Relaxed crystal structures

Ti13Co2 (P-1), relaxed in r2SCAN:
{"group": "P-1", "cell": {"a": 5.425, "b": 6.889, "c": 7.509, "alpha": 116.87, "beta": 92.75, "gamma": 100.45}, "sites": [["Ti", "1a", 0, 0, 0], ["Ti", "2i", 0.0343, 0.4429, 0.6691], ["Ti", "2i", 0.2001, 0.0165, 0.6408], ["Ti", "2i", 0.2458, 0.3994, 1.0027], ["Ti", "2i", 0.2573, 0.8554, 0.2204], ["Ti", "2i", 0.4255, 0.7997, 0.8462], ["Ti", "2i", 0.4767, 0.6537, 0.4239], ["Co", "2i", 0.1843, 0.2551, 0.3357]]}

CoTi4N3 (P63/mmc), relaxed in r2SCAN:
{"group": "P6_3/mmc", "cell": {"a": 2.967, "c": 22.378}, "sites": [["Ti", "4f", "1/3", "2/3", 0.0554], ["Ti", "4e", 0, 0, 0.1637], ["Co", "2c", "1/3", "2/3", 0.25], ["N", "2a", 0, 0, 0], ["N", "4f", "2/3", "1/3", 0.1102]]}

CoTi3I2 (P63mc), relaxed in r2SCAN:
{"group": "P6_3mc", "cell": {"a": 3.958, "c": 21.041}, "sites": [["Co", "2b", "1/3", "2/3", 0], ["Ti", "2a", 0, 0, 0.063], ["Ti", "2a", 0, 0, 0.4071], ["Ti", "2b", "1/3", "2/3", 0.4751], ["I", "2b", "1/3", "2/3", 0.327], ["I", "2b", "1/3", "2/3", 0.6529]]}

Mg2Ti9Co2I5 (P-4m2), relaxed in r2SCAN:
{"group": "P-4m2", "cell": {"a": 4.203, "c": 52.747}, "sites": [["Ti", "2g", 0, 0.5, 0], ["Co", "2e", 0, 0, 0.0283], ["Co", "2f", 0.5, 0.5, 0.0283], ["Ti", "2g", 0, 0.5, 0.0574], ["Ti", "2g", 0, 0.5, 0.9429], ["Ti", "2e", 0, 0, 0.0935], ["Ti", "2f", 0.5, 0.5, 0.0935], ["Ti", "2g", 0, 0.5, 0.1319], ["Ti", "2g", 0, 0.5, 0.8671], ["Ti", "2e", 0, 0, 0.168], ["Ti", "2f", 0.5, 0.5, 0.168], ["I", "2g", 0, 0.5, 0.208], ["I", "2g", 0, 0.5, 0.729], ["Mg", "2e", 0, 0, 0.3041], ["I", "2g", 0, 0.5, 0.3372], ["I", "2g", 0, 0.5, 0.5986], ["Mg", "2f", 0.5, 0.5, 0.4345], ["I", "2g", 0, 0.5, 0.4676]]}

MgCo2Ti9I6 (Pmm2), relaxed in r2SCAN:
{"group": "Pmm2", "cell": {"a": 4.181, "b": 4.181, "c": 28.115}, "sites": [["Co", "1a", 0, 0, 0], ["Co", "1d", 0.5, 0.5, 0], ["Ti", "1b", 0, 0.5, 0.0526], ["Ti", "1c", 0.5, 0, 0.055], ["Ti", "1b", 0, 0.5, 0.945], ["Ti", "1c", 0.5, 0, 0.9474], ["Ti", "1a", 0, 0, 0.1195], ["Ti", "1d", 0.5, 0.5, 0.1196], ["Ti", "1a", 0, 0, 0.8804], ["Ti", "1d", 0.5, 0.5, 0.8805], ["I", "1b", 0, 0.5, 0.1949], ["I", "1c", 0.5, 0, 0.3137], ["Mg", "1a", 0, 0, 0.3761], ["I", "1b", 0, 0.5, 0.4386], ["I", "1c", 0.5, 0, 0.5584], ["Ti", "1d", 0.5, 0.5, 0.6229], ["I", "1b", 0, 0.5, 0.6875], ["I", "1c", 0.5, 0, 0.8051]]}

CoTi4I3 (Amm2), relaxed in r2SCAN:
{"group": "Amm2", "cell": {"a": 4.148, "b": 4.124, "c": 53.093}, "sites": [["Ti", "2a", 0, 0, -0.0005], ["Ti", "2b", 0.5, 0, 0.5], ["Co", "2a", 0, 0, 0.5277], ["Co", "2b", 0.5, 0, 0.0289], ["Ti", "2a", 0, 0, 0.0568], ["Ti", "2b", 0.5, 0, 0.5577], ["Ti", "2a", 0, 0, 0.5928], ["Ti", "2b", 0.5, 0, 0.0925], ["I", "2a", 0, 0, 0.1331], ["I", "2b", 0.5, 0, 0.6959], ["Ti", "2a", 0, 0, 0.7304], ["I", "2a", 0, 0, 0.265], ["I", "2b", 0.5, 0, 0.8283], ["Ti", "2b", 0.5, 0, 0.363], ["I", "2a", 0, 0, 0.3975], ["I", "2b", 0.5, 0, 0.96]]}

Co3Ti15N11 (P4/mmm), relaxed in r2SCAN:
{"group": "P4/mmm", "cell": {"a": 2.997, "c": 34.111}, "sites": [["Co", "1c", 0.5, 0.5, 0], ["Ti", "2g", 0, 0, 0.0438], ["Co", "2h", 0.5, 0.5, 0.0875], ["Ti", "2g", 0, 0, 0.1304], ["N", "2g", 0, 0, 0.1896], ["Ti", "2h", 0.5, 0.5, 0.1924], ["Ti", "2g", 0, 0, 0.2512], ["N", "2h", 0.5, 0.5, 0.2528], ["N", "2g", 0, 0, 0.3142], ["Ti", "2h", 0.5, 0.5, 0.3144], ["Ti", "2g", 0, 0, 0.3769], ["N", "2h", 0.5, 0.5, 0.3757], ["N", "2g", 0, 0, 0.4385], ["Ti", "2h", 0.5, 0.5, 0.4374], ["Ti", "1b", 0, 0, 0.5], ["N", "1d", 0.5, 0.5, 0.5]]}

Co2Ti9N2I5 (P-4m2), relaxed in r2SCAN:
{"group": "P-4m2", "cell": {"a": 4.228, "c": 48.988}, "sites": [["Ti", "1a", 0, 0, 0], ["Ti", "1b", 0.5, 0.5, 0], ["Co", "2g", 0, 0.5, 0.0312], ["Co", "2g", 0, 0.5, 0.9688], ["Ti", "2e", 0, 0, 0.0606], ["Ti", "2f", 0.5, 0.5, 0.0606], ["N", "2e", 0, 0, 0.1021], ["N", "2f", 0.5, 0.5, 0.1021], ["Ti", "2g", 0, 0.5, 0.1019], ["Ti", "2g", 0, 0.5, 0.8972], ["Ti", "2e", 0, 0, 0.143], ["Ti", "2f", 0.5, 0.5, 0.143], ["I", "2g", 0, 0.5, 0.1849], ["I", "2g", 0, 0.5, 0.7482], ["Ti", "2e", 0, 0, 0.2884], ["I", "2g", 0, 0.5, 0.325], ["I", "2g", 0, 0.5, 0.6072], ["Ti", "2f", 0.5, 0.5, 0.4294], ["I", "2g", 0, 0.5, 0.4659]]}

Co2Ti10N5I3 (P-4m2), relaxed in r2SCAN:
{"group": "P-4m2", "cell": {"a": 4.22, "c": 39.701}, "sites": [["N", "1a", 0, 0, 0], ["N", "1b", 0.5, 0.5, 0], ["Ti", "2g", 0, 0.5, 0], ["Ti", "2e", 0, 0, 0.0544], ["Ti", "2f", 0.5, 0.5, 0.0544], ["N", "2g", 0, 0.5, 0.0527], ["N", "2g", 0, 0.5, 0.9473], ["Ti", "2g", 0, 0.5, 0.1047], ["Ti", "2g", 0, 0.5, 0.8954], ["N", "2e", 0, 0, 0.1074], ["N", "2f", 0.5, 0.5, 0.1074], ["Ti", "2e", 0, 0, 0.1582], ["Ti", "2f", 0.5, 0.5, 0.1582], ["Co", "2g", 0, 0.5, 0.1932], ["Co", "2g", 0, 0.5, 0.805], ["Ti", "2e", 0, 0, 0.2329], ["Ti", "2f", 0.5, 0.5, 0.2329], ["I", "2g", 0, 0.5, 0.2853], ["I", "2g", 0, 0.5, 0.6326], ["Ti", "2e", 0, 0, 0.4127], ["I", "2g", 0, 0.5, 0.4579]]}

Co2Ti10CN4I3 (P-4m2), relaxed in r2SCAN:
{"group": "P-4m2", "cell": {"a": 4.231, "c": 39.686}, "sites": [["C", "1a", 0, 0, 0], ["C", "1b", 0.5, 0.5, 0], ["Ti", "2g", 0, 0.5, 0], ["Ti", "2e", 0, 0, 0.0546], ["Ti", "2f", 0.5, 0.5, 0.0546], ["N", "2g", 0, 0.5, 0.0538], ["N", "2g", 0, 0.5, 0.9463], ["Ti", "2g", 0, 0.5, 0.1063], ["Ti", "2g", 0, 0.5, 0.8939], ["N", "2e", 0, 0, 0.1078], ["N", "2f", 0.5, 0.5, 0.1078], ["Ti", "2e", 0, 0, 0.1589], ["Ti", "2f", 0.5, 0.5, 0.159], ["Co", "2g", 0, 0.5, 0.1941], ["Co", "2g", 0, 0.5, 0.8042], ["Ti", "2e", 0, 0, 0.2333], ["Ti", "2f", 0.5, 0.5, 0.2333], ["I", "2g", 0, 0.5, 0.2856], ["I", "2g", 0, 0.5, 0.6323], ["Ti", "2e", 0, 0, 0.4129], ["I", "2g", 0, 0.5, 0.458]]}

Co2Ti10N5TeI2 (P-4m2), relaxed in r2SCAN:
{"group": "P-4m2", "cell": {"a": 4.233, "c": 39.283}, "sites": [["N", "1a", 0, 0, 0], ["N", "1b", 0.5, 0.5, 0], ["Ti", "2g", 0, 0.5, 0], ["Ti", "2e", 0, 0, 0.0548], ["Ti", "2f", 0.5, 0.5, 0.0548], ["N", "2g", 0, 0.5, 0.0532], ["N", "2g", 0, 0.5, 0.9467], ["Ti", "2g", 0, 0.5, 0.1057], ["Ti", "2g", 0, 0.5, 0.8944], ["N", "2e", 0, 0, 0.1083], ["N", "2f", 0.5, 0.5, 0.1083], ["Ti", "2e", 0, 0, 0.1596], ["Ti", "2f", 0.5, 0.5, 0.1596], ["Co", "2g", 0, 0.5, 0.1952], ["Co", "2g", 0, 0.5, 0.8025], ["Ti", "2e", 0, 0, 0.2357], ["Ti", "2f", 0.5, 0.5, 0.2357], ["Te", "2g", 0, 0.5, 0.2844], ["I", "2g", 0, 0.5, 0.6333], ["Ti", "2e", 0, 0, 0.4121], ["I", "2g", 0, 0.5, 0.4576]]}

Co2Ti10N5I3 (P-4m2), relaxed in PBEsol:
{"group": "P-4m2", "cell": {"a": 4.171, "c": 38.266}, "sites": [["N", "1a", 0, 0, 0], ["N", "1b", 0.5, 0.5, 0], ["Ti", "2g", 0, 0.5, 0], ["Ti", "2e", 0, 0, 0.056], ["Ti", "2f", 0.5, 0.5, 0.056], ["N", "2g", 0, 0.5, 0.0544], ["N", "2g", 0, 0.5, 0.9456], ["Ti", "2g", 0, 0.5, 0.1077], ["Ti", "2g", 0, 0.5, 0.8924], ["N", "2e", 0, 0, 0.1112], ["N", "2f", 0.5, 0.5, 0.1112], ["Ti", "2e", 0, 0, 0.1635], ["Ti", "2f", 0.5, 0.5, 0.1635], ["Co", "2g", 0, 0.5, 0.1999], ["Co", "2g", 0, 0.5, 0.7979], ["Ti", "2e", 0, 0, 0.2404], ["Ti", "2f", 0.5, 0.5, 0.2404], ["I", "2g", 0, 0.5, 0.2935], ["I", "2g", 0, 0.5, 0.6286], ["Ti", "2e", 0, 0, 0.4166], ["I", "2g", 0, 0.5, 0.4615]]}
